Relaxed surfaces of SrNbO3 (Cmcm)

Miller indices refer to the conventional cell with roughly a = 4.0 Å, b = 64.7 Å, c = 4.1 Å. A slab's termination, or an adsorbate's site, needn't be the most stable one. Unless it was free, the lattice is the bulk crystal's, which may come from another functional.

A (150) slab (40 Nb, 120 O and 40 Sr atoms), relaxed in r2SCAN:
200
Lattice="4.0621 0 0 0 34.0014 0 0 0 34.6536" pbc="T T F"
O 1.016 21.729 7.955
O 3.047 8.529 8.181
O 3.047 2.534 8.372
Sr 1.016 16.604 8.547
Sr 3.047 23.139 8.496
Nb 3.047 10.327 8.58
O 1.016 10.43 8.575
O 3.047 29.636 8.738
Sr 1.016 3.921 8.799
Nb 1.016 29.786 8.792
O 1.016 25.034 8.932
O 3.047 12.384 8.953
O 1.016 31.694 8.964
O 3.047 5.693 9.208
Sr 1.016 7.683 9.425
O 1.016 18.838 9.392
Sr 3.047 26.885 9.443
O 3.047 33.565 9.353
Nb 1.016 20.765 9.544
Nb 3.047 14.178 9.567
O 1.016 14.312 9.615
Nb 1.016 33.618 9.591
O 3.047 20.84 9.717
O 1.016 28.078 9.673
Nb 3.047 1.577 9.999
O 1.016 1.738 10.121
O 3.047 16.231 10.366
O 1.016 22.641 10.441
O 3.047 10.124 10.487
Nb 1.016 24.608 10.825
O 3.047 24.599 10.842
Sr 3.047 31.284 10.837
O 3.047 3.483 10.922
Sr 1.016 11.755 10.867
Sr 3.047 18.552 11.033
Nb 3.047 5.435 11.118
O 1.016 5.459 11.154
O 1.016 33.028 11.348
O 3.047 7.407 11.514
O 3.047 13.735 11.56
O 1.016 20.294 11.634
O 1.016 26.461 11.593
O 3.047 28.528 11.733
Nb 1.016 28.575 11.736
O 3.047 1.038 11.974
Sr 1.016 15.443 12.046
Sr 3.047 22.154 12.157
O 1.016 9.287 12.345
Nb 3.047 9.271 12.306
Sr 1.016 2.783 12.523
O 1.016 30.452 12.532
O 1.016 24.01 12.766
O 3.047 11.191 13.001
O 1.016 17.727 12.98
O 3.047 5.077 13.162
O 3.047 32.275 13.225
Sr 3.047 26.123 13.255
Nb 1.016 32.436 13.287
O 1.016 13.124 13.467
Nb 3.047 13.14 13.467
Nb 1.016 19.661 13.504
O 3.047 19.68 13.522
Sr 1.016 6.731 13.615
Nb 3.047 0.347 13.808
O 1.016 28.028 13.803
O 1.016 0.525 13.913
O 3.047 15.057 14.145
O 1.016 21.567 14.138
O 3.047 8.564 14.179
O 3.047 2.388 14.374
Sr 3.047 29.946 14.472
Nb 1.016 23.519 14.687
O 3.047 23.514 14.71
Sr 1.016 10.577 14.77
Sr 3.047 17.359 14.876
O 1.016 4.275 15.036
Nb 3.047 4.254 15.027
O 1.016 31.729 15.123
O 1.016 25.475 15.218
O 3.047 12.575 15.405
O 1.016 19.134 15.447
O 3.047 6.119 15.708
Nb 1.016 27.424 15.741
O 3.047 27.381 15.727
O 3.047 33.962 15.788
Sr 1.016 14.262 15.916
Sr 3.047 21.061 16.011
O 1.016 8.103 16.135
Nb 3.047 8.088 16.144
Sr 1.016 1.625 16.311
O 1.016 29.29 16.358
O 1.016 22.891 16.583
O 3.047 10.056 16.66
O 1.016 16.568 16.679
O 3.047 3.617 16.967
O 3.047 31.101 16.975
Nb 1.016 31.264 17.03
Sr 3.047 24.935 17.147
O 1.016 11.939 17.301
Nb 3.047 11.95 17.31
Nb 1.016 18.491 17.344
O 3.047 18.502 17.352
Sr 1.016 5.506 17.507
Nb 3.047 33.179 17.624
O 1.016 26.824 17.686
O 1.016 33.341 17.679
O 3.047 13.873 17.974
O 1.016 20.385 17.994
O 3.047 7.551 18.071
O 3.047 1.151 18.295
Sr 3.047 28.816 18.343
O 3.047 22.339 18.519
Nb 1.016 22.354 18.509
Sr 1.016 9.38 18.643
Sr 3.047 16.18 18.737
Nb 3.047 3.018 18.912
O 1.016 3.06 18.926
O 1.016 24.323 18.946
O 1.016 30.481 18.866
O 3.047 11.307 19.206
O 1.016 17.866 19.249
O 3.047 4.966 19.436
O 3.047 32.714 19.53
Nb 1.016 26.188 19.626
O 3.047 26.167 19.618
Sr 1.016 13.082 19.778
O 1.016 6.927 19.944
Sr 3.047 19.864 19.884
Nb 3.047 6.922 19.967
Sr 1.016 0.495 20.182
O 1.016 28.053 20.279
O 3.047 8.874 20.516
O 1.016 15.384 20.508
O 1.016 21.878 20.475
O 3.047 29.917 20.741
Nb 1.016 30.095 20.845
O 3.047 2.414 20.851
Sr 3.047 23.711 21.039
O 1.016 10.761 21.132
Nb 3.047 10.78 21.15
Nb 1.016 17.302 21.186
O 3.047 17.318 21.186
Sr 1.016 4.319 21.399
Nb 3.047 32.007 21.367
O 1.016 32.167 21.429
O 1.016 25.364 21.491
O 3.047 12.715 21.674
O 1.016 19.251 21.652
O 3.047 6.431 21.888
Sr 3.047 27.658 22.131
O 3.047 33.99 22.122
Nb 1.016 21.17 22.348
O 3.047 21.154 22.308
Sr 1.016 8.287 22.497
Sr 3.047 14.998 22.607
O 1.016 29.403 22.679
O 1.016 1.914 22.92
Nb 3.047 1.867 22.918
O 3.047 10.148 23.02
O 3.047 3.98 23.061
O 1.016 16.707 23.093
O 1.016 23.035 23.139
O 3.047 31.414 23.305
Nb 1.016 25.006 23.536
O 3.047 24.982 23.499
Sr 1.016 11.889 23.62
O 1.016 26.958 23.731
O 1.016 5.842 23.811
Nb 3.047 5.834 23.828
Sr 3.047 18.687 23.787
Sr 1.016 33.159 23.816
O 3.047 7.801 24.213
O 1.016 20.318 24.167
O 1.016 14.21 24.287
O 3.047 28.703 24.533
Nb 1.016 28.864 24.655
O 1.016 9.601 24.937
O 3.047 2.364 24.98
O 3.047 16.129 25.039
Nb 3.047 9.676 25.11
Nb 1.016 16.263 25.087
Nb 3.047 30.825 25.062
Sr 1.016 3.557 25.211
Sr 3.047 22.758 25.228
O 3.047 11.603 25.261
O 1.016 30.878 25.3
O 1.016 24.748 25.446
O 3.047 5.407 25.721
O 1.016 18.057 25.7
O 3.047 32.748 25.69
Nb 3.047 0.655 25.861
O 1.016 0.806 25.915
Sr 3.047 26.52 25.855
Sr 3.047 13.838 26.107
O 3.047 20.011 26.079
Nb 1.016 20.114 26.074
Sr 1.016 7.302 26.158
O 1.016 27.907 26.282
O 1.016 21.912 26.472
O 3.047 8.712 26.698

A (150) slab (24 Nb, 72 O and 24 Sr atoms), relaxed in r2SCAN with the first 43 atoms held:
120
Lattice="4.0621 0 0 0 34.0014 0 0 0 26.7823" pbc="T T F"
O 1.016 26.672 11.406
O 1.016 20.299 11.538
O 3.047 13.702 11.601
O 3.047 7.329 11.733
O 3.047 1.086 11.905
Nb 1.016 28.589 11.999
O 3.047 28.552 11.987
Sr 1.016 15.426 12.134
Sr 3.047 22.278 12.15
O 1.016 9.272 12.334
Nb 3.047 9.267 12.332
Sr 1.016 2.775 12.428
O 1.016 30.474 12.582
O 1.016 24.134 12.724
O 3.047 11.206 12.932
O 1.016 17.743 12.85
O 3.047 4.858 13.072
O 3.047 32.286 13.142
Nb 1.016 32.458 13.195
Sr 3.047 26.108 13.334
O 1.016 13.11 13.521
Nb 3.047 13.119 13.523
Nb 1.016 19.696 13.454
O 3.047 19.704 13.457
Sr 1.016 6.707 13.643
Nb 3.047 0.356 13.782
O 1.016 0.528 13.836
O 1.016 27.956 13.906
O 1.016 21.609 14.046
O 3.047 15.072 14.127
O 3.047 8.681 14.254
O 3.047 2.341 14.396
Sr 3.047 30.04 14.55
Nb 1.016 23.547 14.645
O 3.047 23.543 14.644
Sr 1.016 10.536 14.827
Sr 3.047 17.388 14.843
Nb 3.047 4.226 14.979
O 1.016 4.262 14.99
O 1.016 31.729 15.072
O 1.016 25.485 15.244
O 3.047 12.516 15.439
O 1.016 19.112 15.376
O 1.016 32.179 7.744
O 1.016 21.805 7.922
O 3.047 15.313 7.969
O 3.047 8.64 8.071
O 3.047 2.366 8.328
O 3.047 30.122 8.447
Nb 1.016 30.411 8.381
Sr 1.016 16.596 8.46
Sr 3.047 23.237 8.497
Nb 3.047 10.396 8.631
O 1.016 10.497 8.611
Sr 1.016 3.768 8.832
O 1.016 25.274 8.911
O 3.047 12.429 9.141
O 3.047 5.83 9.202
O 1.016 18.9 9.232
Sr 1.016 7.668 9.28
O 3.047 33.335 9.333
Nb 1.016 33.321 9.355
Nb 1.016 20.806 9.491
Nb 3.047 14.335 9.567
Sr 3.047 27.423 9.596
O 1.016 14.358 9.736
O 3.047 20.912 9.689
Nb 3.047 1.36 9.91
O 1.016 29.049 9.939
O 1.016 1.47 10.007
O 1.016 22.766 10.358
O 3.047 10.012 10.481
O 3.047 16.209 10.486
O 3.047 3.454 10.713
Nb 1.016 24.743 10.742
O 3.047 24.725 10.827
Sr 1.016 11.832 10.905
Sr 3.047 31.155 10.893
Sr 3.047 18.573 11.033
O 1.016 5.403 11.107
Nb 3.047 5.394 11.086
O 1.016 32.838 11.225
O 3.047 6.276 15.37
O 3.047 33.841 15.742
Sr 1.016 14.328 15.937
Nb 1.016 27.384 15.879
O 3.047 27.358 15.861
O 1.016 8.159 16.15
Sr 3.047 21.119 16.06
Sr 1.016 1.469 16.2
Nb 3.047 8.12 16.192
O 1.016 29.312 16.212
O 1.016 22.838 16.513
O 1.016 16.62 16.629
O 3.047 10.077 16.734
O 3.047 31.083 16.936
O 3.047 4.482 17.117
Nb 1.016 31.241 17.056
O 3.047 18.557 17.32
Nb 1.016 18.688 17.349
Sr 1.016 5.74 17.43
O 1.016 11.97 17.396
Nb 3.047 12.162 17.393
Nb 3.047 33.188 17.508
O 3.047 14.024 17.741
Sr 3.047 25.154 17.666
O 1.016 33.253 17.684
O 1.016 27.003 17.78
O 1.016 20.491 17.931
O 3.047 7.571 18.037
Sr 3.047 28.893 18.217
O 3.047 1.036 18.257
Nb 3.047 2.954 18.274
O 1.016 3.117 18.27
Sr 1.016 9.545 18.375
Sr 3.047 16.3 18.443
O 3.047 22.418 18.397
Nb 1.016 22.521 18.4
O 1.016 30.289 18.69
O 1.016 24.289 18.915

A (191) slab (32 Nb, 96 O and 32 Sr atoms), relaxed in r2SCAN with the first 60 atoms held:
160
Lattice="5.7132 0 0 1.2859 34.9348 0 0 0 26.0695" pbc="T T F"
O 2.008 1.611 11.24
Sr 3.357 20.953 11.214
Sr 4.865 1.766 11.301
O 6.214 21.186 11.306
Nb 0.564 5.916 11.408
O 1.913 25.642 11.534
O 4.77 25.644 11.534
O 1.976 10.246 11.585
O 4.833 10.244 11.584
Nb 3.389 14.485 11.727
Nb 6.182 29.908 11.686
O 1.881 34.147 11.827
O 4.738 34.15 11.828
O 1.945 18.751 11.879
O 4.801 18.75 11.878
Nb 2.008 3.542 12.005
Sr 3.42 7.693 12.111
O 3.357 23.208 12.106
O 0.564 7.848 12.172
Sr 6.214 23.44 12.198
Sr 6.245 16.298 12.444
Sr 3.325 31.823 12.443
O 6.182 31.795 12.432
O 3.389 16.372 12.473
O 4.865 5.524 12.788
O 2.008 5.558 12.802
Nb 0.564 9.682 12.898
Nb 3.357 25.109 12.858
O 1.913 29.379 13.012
O 4.77 29.376 13.011
O 1.976 13.967 13.057
O 4.833 13.964 13.056
Nb 3.389 18.234 13.21
Nb 6.182 33.66 13.17
O 3.452 2.849 13.266
O 0.595 2.884 13.28
O 0.564 11.548 13.636
Sr 3.42 11.52 13.625
O 3.357 26.971 13.595
Sr 6.214 27.045 13.625
O 4.896 0.56 13.896
Sr 6.245 19.902 13.87
Sr 2.04 0.715 13.958
O 3.389 20.135 13.962
Nb 3.452 4.865 14.064
O 2.008 9.193 14.24
O 4.865 9.195 14.241
O 1.945 24.593 14.19
O 4.801 24.591 14.19
Nb 3.357 28.857 14.342
Nb 0.564 13.434 14.383
O 1.976 17.699 14.534
O 4.833 17.7 14.535
O 1.913 33.099 14.484
O 4.77 33.096 14.483
Nb 4.896 2.491 14.661
Sr 0.595 6.642 14.767
O 3.452 6.797 14.828
O 6.245 22.157 14.762
Sr 3.389 22.389 14.854
O 2.69 22.577 7.654
O 3.334 5.303 7.836
O 1.096 14.532 7.824
O 3.87 29.874 7.833
O 0.468 5.292 8.089
Nb 3.348 20.907 8.135
Nb 4.898 1.007 8.25
O 4.83 2.859 8.168
O 4.353 15.956 8.24
O 1.444 31.346 8.214
Sr 1.96 3.444 8.437
Sr 3.21 13.621 8.405
Sr 6.014 29.015 8.376
Sr 6.257 22.068 8.792
Nb 3.291 6.891 8.888
Nb 5.986 15.616 9.023
O 4.73 26.763 9.022
O 1.849 26.861 9.031
Nb 3.064 31.006 9.005
O 0.618 0.09 9.05
O 3.476 0.206 9.132
O 1.928 11.418 9.108
O 4.783 11.54 9.111
Nb 4.838 4.776 9.174
O 4.799 19.922 9.166
O 2.016 19.951 9.243
Sr 3.231 24.656 9.17
O 3.469 8.953 9.378
Sr 0.5 9.188 9.616
O 6.248 24.282 9.593
O 6.352 17.396 9.776
Sr 3.252 17.522 9.799
O 3.427 32.762 9.827
Sr 6.053 32.878 9.841
O 4.854 6.736 10.143
Nb 3.388 10.797 10.088
Nb 6.165 26.162 10.057
O 1.947 6.706 10.163
O 2.104 15.087 10.326
O 4.931 30.494 10.275
O 3.364 3.901 10.525
O 5.058 14.787 10.519
Nb 6.224 19.343 10.481
O 2.152 30.16 10.481
Nb 3.294 34.722 10.517
O 0.534 3.951 10.576
Sr 3.325 27.902 10.91
Sr 0.543 12.532 10.966
O 3.34 12.611 11.114
O 6.13 28.013 11.053
O 3.309 30.738 14.944
O 6.259 15.338 15.01
Sr 6.226 30.81 15.097
Sr 3.439 15.432 15.161
O 2.115 4.496 15.53
O 4.944 4.454 15.491
O 5.028 28.568 15.549
Nb 3.439 8.626 15.551
O 2.258 13.161 15.571
Nb 6.216 23.997 15.582
O 2.067 28.257 15.744
O 5.033 12.873 15.805
O 0.604 1.667 15.936
O 3.522 1.716 15.912
Nb 6.298 17.174 16.012
Nb 3.365 32.541 15.979
Sr 0.455 10.471 16.222
O 3.566 10.583 16.251
Sr 3.221 25.819 16.28
O 6.314 25.943 16.31
O 6.237 19.06 16.471
Sr 6.257 34.151 16.452
O 3.328 34.388 16.673
O 4.732 23.394 16.825
Nb 0.67 3.637 16.898
Sr 3.504 18.687 16.889
O 1.947 23.409 16.905
O 4.867 8.152 16.964
O 2.012 8.396 17.009
O 1.991 16.533 17.048
O 4.867 16.526 17.038
Nb 5.954 27.726 17.041
O 4.755 31.819 16.966
O 1.899 31.898 16.95
Nb 3.171 12.335 17.063
Nb 2.178 1.516 17.186
Sr 6.208 21.267 17.285
Sr 3.527 4.987 17.622
Sr 6.108 14.324 17.707
Sr 3.167 29.715 17.669
Nb 0.65 7.413 17.811
O 1.548 11.999 17.849
O 4.314 27.398 17.82
O 0.813 5.567 17.886
Nb 3.404 22.426 17.921
O 5.044 3.18 18.011
O 2.176 3.108 18.227
O 3.972 13.455 18.249
O 1.077 28.769 18.266
O 4.053 20.755 18.417

A (081) slab (24 Nb, 72 O and 24 Sr atoms), relaxed in r2SCAN with the first 42 atoms held:
120
Lattice="4.0174 0 0 -2.0087 36.3213 0 0 0 25.6789" pbc="T T F"
Sr 0 5.607 10.713
Sr 2.009 8.907 11.333
Sr 2.009 17.776 11.439
O 2.009 26.889 11.423
O 2.009 3.994 11.52
O 0 13.212 11.451
O 0 22.217 11.489
Nb 0 26.761 11.487
O 0 31.326 11.474
Nb 0 35.809 11.503
O 2.009 35.816 11.499
Nb 0 11.421 12.347
O 2.009 11.43 12.342
Sr 0 2.14 12.447
O 2.009 6.739 12.418
O 0 15.931 12.362
O 2.009 20.416 12.39
Nb 0 20.452 12.371
Sr 2.009 29.379 12.448
O 0 33.995 12.41
O 0 24.822 12.456
Sr 2.009 14.192 13.232
Sr 2.009 23.274 13.231
O 0 27.831 13.222
O 2.009 0.401 13.317
O 0 4.902 13.337
Nb 2.009 4.911 13.332
O 0 9.593 13.261
O 0 18.658 13.269
Nb 0 32.201 13.308
O 2.009 32.238 13.289
O 2.009 3.12 14.228
O 0 12.337 14.159
Nb 0 16.844 14.176
O 2.009 16.837 14.18
O 0 21.327 14.205
Nb 0 25.892 14.192
O 0 30.436 14.19
Sr 2.009 34.877 14.24
Sr 0 7.424 14.346
O 2.009 25.764 14.256
Sr 2.009 10.725 14.966
O 2.009 25.134 7.744
O 0 20.374 7.924
Sr 2.009 7.125 8.002
O 0 11.448 8.004
Nb 0 24.793 8.037
O 2.009 2.071 8.126
Sr 2.009 16.063 8.141
O 0 29.083 8.089
O 2.009 34.122 8.444
Nb 0 34.021 8.499
O 0 22.98 8.605
Nb 0 9.774 8.722
O 0 14.27 8.712
Sr 0 0.66 8.756
O 2.009 9.578 8.755
O 2.009 18.533 8.816
Nb 0 18.777 8.77
O 0 32.099 8.842
Sr 2.009 27.674 8.864
O 2.009 5.023 9.093
Sr 2.009 12.525 9.126
Sr 2.009 21.541 9.067
O 0 7.723 9.449
O 0 35.693 9.398
O 0 26.155 9.475
Nb 0 30.238 9.5
Nb 2.009 3.155 9.6
O 0 16.821 9.702
O 0 3.102 9.825
O 2.009 30.289 9.754
Nb 0 15.012 10.526
O 2.009 15.022 10.533
O 2.009 23.914 10.533
Nb 0 24.018 10.521
O 0 10.372 10.623
O 0 19.385 10.665
O 0 28.661 10.721
Sr 2.009 32.726 10.704
O 2.009 1.464 10.868
O 0 14.868 14.811
Sr 2.009 19.927 14.975
O 0 23.992 14.958
O 0 33.268 15.014
O 0 1.31 15.145
O 2.009 5.96 15.056
O 2.009 28.739 15.146
Nb 2.009 1.32 15.153
Nb 0 28.635 15.158
O 2.009 13.23 15.854
O 2.009 22.364 15.925
O 0 35.833 15.977
Nb 0 13.177 16.079
O 2.009 8.609 16.23
Nb 0 22.415 16.179
O 0 26.498 16.204
O 0 16.96 16.281
Sr 0 3.807 16.553
O 0 11.309 16.586
Sr 2.009 31.112 16.612
O 0 20.554 16.837
Sr 2.009 24.979 16.815
O 0 6.754 16.923
Sr 2.009 15.672 16.923
Nb 0 33.876 16.909
O 2.009 34.12 16.863
O 2.009 2.062 16.967
Nb 2.009 6.558 16.956
O 0 29.673 17.074
O 2.009 18.531 17.235
Nb 0 18.632 17.18
Sr 0 0.269 17.538
O 0 14.261 17.552
O 0 23.57 17.589
Nb 0 27.86 17.642
O 2.009 4.884 17.675
Sr 0 9.207 17.677
O 0 32.28 17.754
O 2.009 27.519 17.934

A (130) slab (24 Nb, 72 O and 24 Sr atoms), relaxed in r2SCAN with the first 45 atoms held:
120
Lattice="4.0621 0 0 0 33.0384 0 0 0 27.1532" pbc="T T F"
O 1.016 31.118 11.408
O 3.047 10.399 11.65
O 1.016 20.891 11.553
Nb 1.016 0.122 11.786
O 3.047 32.983 11.754
Sr 3.047 22.928 11.931
Sr 1.016 12.309 12.004
Nb 3.047 2.076 12.149
O 1.016 2.254 12.182
O 1.016 24.837 12.285
O 3.047 14.346 12.382
O 3.047 4.119 12.528
Sr 1.016 16.12 12.711
Sr 3.047 26.869 12.662
O 1.016 6.096 12.895
Nb 3.047 6.059 12.888
O 1.016 28.771 13.015
O 1.016 18.504 13.153
O 3.047 8.031 13.254
Sr 3.047 30.915 13.413
Nb 1.016 20.514 13.526
O 3.047 20.523 13.528
O 1.016 10.03 13.624
Nb 3.047 10.026 13.624
O 1.016 32.654 13.735
O 1.016 22.483 13.892
O 3.047 12.021 13.994
O 3.047 1.85 14.15
Nb 1.016 24.478 14.262
O 3.047 24.474 14.261
O 1.016 13.981 14.357
Nb 3.047 13.99 14.359
Sr 1.016 3.589 14.472
O 1.016 26.472 14.632
O 3.047 16 14.732
O 3.047 5.733 14.87
Nb 1.016 28.445 14.998
O 3.047 28.408 14.991
Sr 1.016 7.635 15.223
Sr 3.047 18.384 15.174
O 1.016 30.385 15.358
O 1.016 20.158 15.503
O 3.047 9.667 15.6
O 3.047 32.25 15.704
Nb 1.016 32.427 15.736
O 1.016 2.959 7.576
O 3.047 0.844 7.745
O 3.047 11.55 7.871
Nb 1.016 0.938 8.04
Sr 1.016 12.935 8.241
Nb 3.047 2.895 8.294
Sr 3.047 23.471 8.27
O 3.047 15.13 8.441
O 1.016 25.717 8.415
O 3.047 4.902 8.568
Sr 1.016 16.756 8.908
Sr 3.047 27.486 8.918
O 1.016 6.833 9.034
Nb 3.047 6.778 9.041
O 1.016 29.327 9.091
O 3.047 8.772 9.366
O 1.016 19.107 9.402
Nb 1.016 21.01 9.542
O 3.047 21.203 9.547
Nb 3.047 10.733 9.56
Sr 3.047 31.426 9.554
O 1.016 32.931 9.598
O 1.016 10.79 9.746
O 1.016 23.176 9.916
O 3.047 2.775 10.171
O 3.047 12.732 10.193
Nb 1.016 25.175 10.278
O 3.047 25.153 10.327
O 1.016 14.69 10.393
Nb 3.047 14.692 10.382
Sr 1.016 4.492 10.598
O 3.047 16.707 10.796
O 1.016 27.155 10.789
O 3.047 6.426 10.912
O 3.047 29.14 11.042
Nb 1.016 29.163 11.028
Sr 1.016 8.499 11.183
Sr 3.047 19.085 11.267
Sr 3.047 22.092 16.009
Nb 3.047 1.345 16.109
O 1.016 1.539 16.057
Sr 1.016 11.612 16.078
O 1.016 24.126 16.246
O 3.047 3.46 16.303
O 3.047 13.532 16.307
Sr 1.016 15.45 16.64
Sr 3.047 26.146 16.716
O 1.016 5.388 16.824
Nb 3.047 5.341 16.862
O 1.016 17.816 16.906
O 1.016 27.887 16.933
O 3.047 7.337 17.178
O 3.047 19.784 17.409
O 1.016 9.338 17.609
Nb 3.047 9.446 17.604
Nb 1.016 19.81 17.588
O 1.016 32.044 17.564
O 1.016 21.785 17.773
O 3.047 1.485 17.99
O 3.047 11.363 17.974
Nb 1.016 23.795 18.115
O 3.047 23.755 18.131
Sr 3.047 30.707 18.05
Sr 1.016 2.893 18.223
Nb 3.047 13.374 18.222
O 1.016 13.333 18.264
O 3.047 15.331 18.372
O 1.016 25.688 18.613
O 3.047 4.969 18.75
Nb 1.016 27.779 18.815
Sr 1.016 6.953 18.886
Sr 3.047 17.692 18.92
O 3.047 27.651 18.856
O 1.016 19.034 19.292
O 1.016 29.558 19.252

A (001) slab (24 Nb, 72 O and 24 Sr atoms), relaxed in r2SCAN:
120
Lattice="4.0174 0 0 -2.0087 32.4842 0 0 0 25.5554" pbc="T T F"
O 2.009 1.22 7.375
O 2.009 5.394 7.533
O 2.009 31.522 7.549
O 2.009 9.238 7.638
Sr 0 2.77 7.657
O 2.009 12.999 7.67
Nb 0 31.632 7.691
Sr 0 7.075 7.802
Sr 0 11.14 7.851
Sr 0 15.091 7.875
Nb 0 19.467 7.942
O 2.009 19.475 7.885
O 0 21.473 7.857
O 2.009 23.5 7.93
O 0 29.453 7.895
Nb 0 23.502 7.969
O 0 25.528 7.972
O 0 17.475 8.131
Nb 0 27.536 8.083
O 2.009 27.504 8.054
O 2.009 3.093 9.363
Nb 2.009 5.041 9.446
Nb 2.009 0.992 9.458
O 0 1.17 9.532
O 0 5.079 9.481
O 2.009 15.209 9.549
O 2.009 7.108 9.609
O 0 9.118 9.614
Nb 2.009 9.113 9.596
Nb 2.009 13.16 9.62
O 2.009 11.133 9.747
O 0 13.166 9.655
Sr 2.009 21.497 9.704
Sr 2.009 29.772 9.651
O 0 31.367 9.745
Sr 2.009 17.637 9.778
Sr 2.009 25.524 9.835
O 0 19.593 9.871
O 0 23.435 9.893
O 0 27.45 9.99
O 2.009 5.085 11.496
O 2.009 1.153 11.583
Sr 0 6.988 11.635
O 2.009 9.053 11.61
Sr 0 2.816 11.657
Sr 0 11.027 11.721
O 2.009 13.189 11.651
Sr 0 14.922 11.786
O 0 17.354 11.816
O 2.009 31.351 11.844
Nb 0 19.424 11.874
O 2.009 19.417 11.884
Nb 0 23.44 11.909
O 2.009 23.437 11.915
O 0 25.472 11.948
Nb 0 31.525 11.898
O 0 21.416 11.973
O 2.009 27.42 12.042
Nb 0 27.491 12.018
O 0 29.429 12.032
O 2.009 3.056 13.523
Nb 2.009 4.993 13.538
O 0 5.064 13.514
O 2.009 7.012 13.607
O 0 9.047 13.64
Nb 2.009 9.044 13.646
O 2.009 11.069 13.582
Nb 2.009 0.96 13.658
O 0 1.133 13.711
O 0 13.067 13.671
Nb 2.009 13.061 13.681
O 2.009 15.131 13.74
Sr 2.009 17.563 13.77
Sr 2.009 21.457 13.835
O 0 19.295 13.905
O 0 23.432 13.945
Sr 2.009 25.496 13.92
Sr 2.009 29.668 13.898
O 0 31.332 13.972
O 0 27.399 14.06
O 2.009 5.035 15.565
Sr 0 6.96 15.72
O 2.009 9.05 15.662
O 2.009 12.892 15.685
O 2.009 1.117 15.811
Sr 0 14.848 15.777
O 0 21.351 15.808
Sr 0 2.712 15.905
Sr 0 10.987 15.851
Nb 0 19.324 15.935
O 2.009 19.318 15.9
O 2.009 23.366 15.941
O 0 25.376 15.946
O 0 17.275 16.007
Nb 0 23.371 15.959
O 2.009 31.314 16.024
Nb 0 27.444 16.109
O 2.009 27.406 16.074
Nb 0 31.493 16.097
O 0 29.391 16.192
O 2.009 15.009 17.424
Nb 2.009 4.948 17.472
O 0 4.98 17.502
O 2.009 6.956 17.584
O 0 8.984 17.626
Nb 2.009 8.982 17.586
Nb 2.009 13.017 17.613
O 2.009 3.031 17.66
O 2.009 11.012 17.698
O 0 13.009 17.67
Sr 2.009 17.393 17.68
Sr 2.009 21.344 17.705
Sr 2.009 25.41 17.753
Nb 2.009 0.852 17.865
O 0 19.486 17.885
O 0 23.246 17.917
Sr 2.009 29.714 17.898
O 0 0.962 18.006
O 0 27.091 18.022
O 0 31.265 18.18
